Relaxed structures: PtO2 on WSTe

In the stack, the two sheets are strained by up to about 3% to share a cell.

The stack (O26Pt13S12Te12W12), relaxed in r2SCAN+rVV10:
75
Lattice="11.4232 0 0 -5.7116 9.8928 0 0 0 22.4563" pbc="T T F"
S 1.904 -0.001 6.984
S 7.617 0 6.983
S -0.951 1.649 6.984
S 4.759 1.648 6.983
S 1.904 3.297 6.983
S 7.615 3.298 6.983
S -0.952 4.947 6.983
S 4.759 4.947 6.983
S -3.808 6.596 6.984
S 1.904 6.595 6.983
S -0.952 8.244 6.983
S 4.76 8.244 6.984
W 0.001 0 8.473
W 2.855 1.648 8.471
W 8.569 1.65 8.469
W 0 3.299 8.471
W 5.71 3.297 8.468
W -2.856 4.949 8.469
W 2.854 4.946 8.47
W 0.001 6.595 8.47
W 5.71 6.596 8.472
W -2.856 8.244 8.472
W 2.857 8.243 8.471
W 0.001 9.891 8.469
Te 7.62 0.001 10.391
Te 4.761 1.644 10.39
Te -0.95 1.654 10.395
Te 1.903 3.296 10.396
Te 7.614 3.301 10.388
Te -0.952 4.95 10.396
Te 4.754 4.944 10.393
Te 1.904 6.594 10.397
Te 7.612 6.596 10.396
Te -0.948 8.241 10.396
Te 4.759 8.245 10.398
Te -3.806 9.891 10.398
O 9.974 0.674 13.586
O 1.628 1.441 13.583
O 4.704 2.205 13.593
O 7.781 2.957 13.595
O -0.567 3.719 13.585
O 2.507 4.486 13.584
O 5.587 5.245 13.589
O -2.761 6.001 13.585
O 0.308 6.765 13.583
O 3.383 7.525 13.583
O 6.461 8.287 13.582
O -1.889 9.05 13.585
O 1.183 9.808 13.591
Pt 0.311 0.17 14.506
Pt 3.385 0.932 14.508
Pt 6.461 1.692 14.513
Pt 9.538 2.452 14.511
Pt 1.189 3.215 14.508
Pt 4.263 3.977 14.511
Pt 7.341 4.736 14.511
Pt -1.007 5.496 14.509
Pt 2.066 6.258 14.508
Pt 5.143 7.02 14.508
Pt -3.205 7.779 14.506
Pt -0.131 8.54 14.51
Pt 2.946 9.301 14.509
O 5.141 0.423 15.429
O 8.219 1.183 15.429
O -0.126 1.945 15.428
O 2.946 2.707 15.429
O 6.021 3.469 15.429
O -2.324 4.227 15.429
O 0.75 4.99 15.429
O 3.823 5.753 15.428
O 6.9 6.512 15.427
O -1.448 7.271 15.428
O 1.627 8.032 15.428
O 4.704 8.796 15.427
O -3.645 9.555 15.426
